Relaxed structures from a DFT study of the aqueous cleavage of the Ti-O bond of Ti(OH)2F-OTi(OH)3 (a cluster model of TiO2) by F⁻; 3 further explicit waters

They can include metastable forms and fragments. Learned potentials proposed many of the starting structures.

The reactants' complex (2 F, 11 H, 9 O and 2 Ti atoms, charge -1, singlet), relaxed in B3LYP-D4 in a continuum of water:
24
pbc="F F F"
O -0.354 0.787 -3.966
Ti -0.173 0.099 -2.273
O 0.204 -1.655 -2.437
O 1.124 0.965 -1.369
O -1.726 0.286 -1.318
Ti -2.343 0.542 0.363
O -1.715 -0.737 1.421
O -1.765 2.147 0.95
F -4.168 0.517 0.37
F 0.549 -1.764 1.654
O 0.513 2.42 2.34
O 1.865 0.37 1.145
O 0.901 -3.26 -0.426
H -0.412 1.74 -4.139
H 0.456 -2.277 -1.692
H 1.449 0.743 -0.453
H -0.796 -1.171 1.521
H -0.93 2.29 1.48
H 0.972 3.249 2.135
H 1.077 1.708 1.945
H 2.808 0.232 1.32
H 1.404 -0.493 1.374
H 0.755 -2.72 0.403
H 0.302 -4.017 -0.348

The products' complex (2 F, 11 H, 9 O and 2 Ti atoms, charge -1, singlet), relaxed in B3LYP-D4 in a continuum of water:
24
pbc="F F F"
O 1.582 0.972 -1.187
Ti 1.359 1.74 0.477
O 1.641 0.46 1.71
O 2.578 3.088 0.751
O -0.338 2.344 0.581
Ti -1.721 -1.038 -1.764
O -0.696 -1.946 -0.775
O -0.833 0.438 -2.361
F -3.194 -0.488 -0.773
F -2.286 -2.049 -3.193
O -2.233 0.698 1.561
O -0.357 -1.345 1.815
O 1.988 -1.714 -1.212
H 1.857 0.016 -1.212
H 0.966 -0.265 1.827
H 2.466 3.991 0.413
H -1.086 1.778 0.929
H 0.045 0.696 -1.979
H -2.721 0.356 0.787
H -1.634 -0.045 1.8
H -0.474 -1.658 0.876
H -0.383 -2.136 2.375
H 2.446 -2.013 -0.412
H 1.027 -1.88 -1.036

An intermediate (2 F, 11 H, 9 O and 2 Ti atoms, charge -1, singlet), relaxed in B3LYP-D4 in a continuum of water:
24
pbc="F F F"
O 2.795 -0.118 1.6
Ti 1.676 -0.369 0.173
O 2.418 0.058 -1.492
O 1.135 -2.122 0.156
O 0.294 0.695 0.349
Ti -1.559 1.021 0.663
O -2.399 -0.413 0.474
O -1.446 1.637 -1.403
F -1.235 1.151 2.533
F -2.761 2.459 0.735
O 1.326 1.249 3.503
O -0.109 -0.145 -2.857
O -1.231 -2.137 -1.254
H 2.377 0.371 2.355
H 3.161 -0.455 -1.848
H 0.299 -2.304 -0.337
H -1.749 -1.564 -0.627
H -0.946 1.002 -2.001
H 1.304 0.853 4.388
H -2.287 1.839 -1.843
H 0.4 1.194 3.177
H -0.471 -0.942 -2.406
H 0.818 -0.081 -2.543
H -1.81 -2.875 -1.495

An intermediate (2 F, 11 H, 9 O and 2 Ti atoms, charge -1, singlet), relaxed in B3LYP-D4 in a continuum of water:
24
pbc="F F F"
O -3.388 -0.166 1.295
Ti -1.562 0.153 1.395
O -1.221 1.953 1.003
O -0.909 -0.316 2.87
O -0.621 -0.957 0.108
Ti 1.294 -1.651 0.038
O 2.277 -0.325 0.206
O 0.8 -2.144 2.05
F 1.053 -1.856 -1.803
F 2.367 -3.163 0.183
O 2.207 1.734 -1.588
O -1.272 -0.319 -2.392
O -0.517 2.201 -1.692
H -3.877 -0.657 1.972
H -0.632 2.496 1.55
H -0.785 2.17 -0.744
H -0.947 -0.781 -0.827
H 1.542 -2.335 2.644
H 2.731 2.463 -1.224
H 0.198 -1.485 2.513
H 2.273 1.009 -0.917
H -1.009 0.629 -2.245
H -0.468 -0.752 -2.727
H 0.464 2.098 -1.668

A reactant or product on its own (1 F, 5 H, 6 O and 2 Ti atoms, singlet), relaxed in B3LYP-D4 in a continuum of water:
14
pbc="F F F"
O -1.925 -0.569 -0.131
Ti -0.683 -0.409 -1.431
O -1.068 0.923 -2.61
O -0.479 -1.943 -2.391
O 0.846 -0.02 -0.483
Ti 1.305 0.154 1.232
O 1.977 1.783 1.598
O -0.243 -0.149 2.154
F 2.538 -1.098 1.671
H -1.635 -0.459 0.803
H -1.525 1.748 -2.38
H -0.603 -2.835 -2.029
H 1.986 2.567 1.023
H -0.491 0.308 2.975

A reactant or product on its own (2 F, 2 H, 2 O and 1 Ti atoms, singlet), relaxed in B3LYP-D4 in a continuum of water:
7
pbc="F F F"
O 0.516 0.238 1.454
Ti 0.376 -0.283 -0.247
O -1.315 -0.221 -0.809
F 0.983 -1.962 -0.398
F 1.369 0.81 -1.274
H 0.069 0.967 1.917
H -1.999 0.451 -0.643
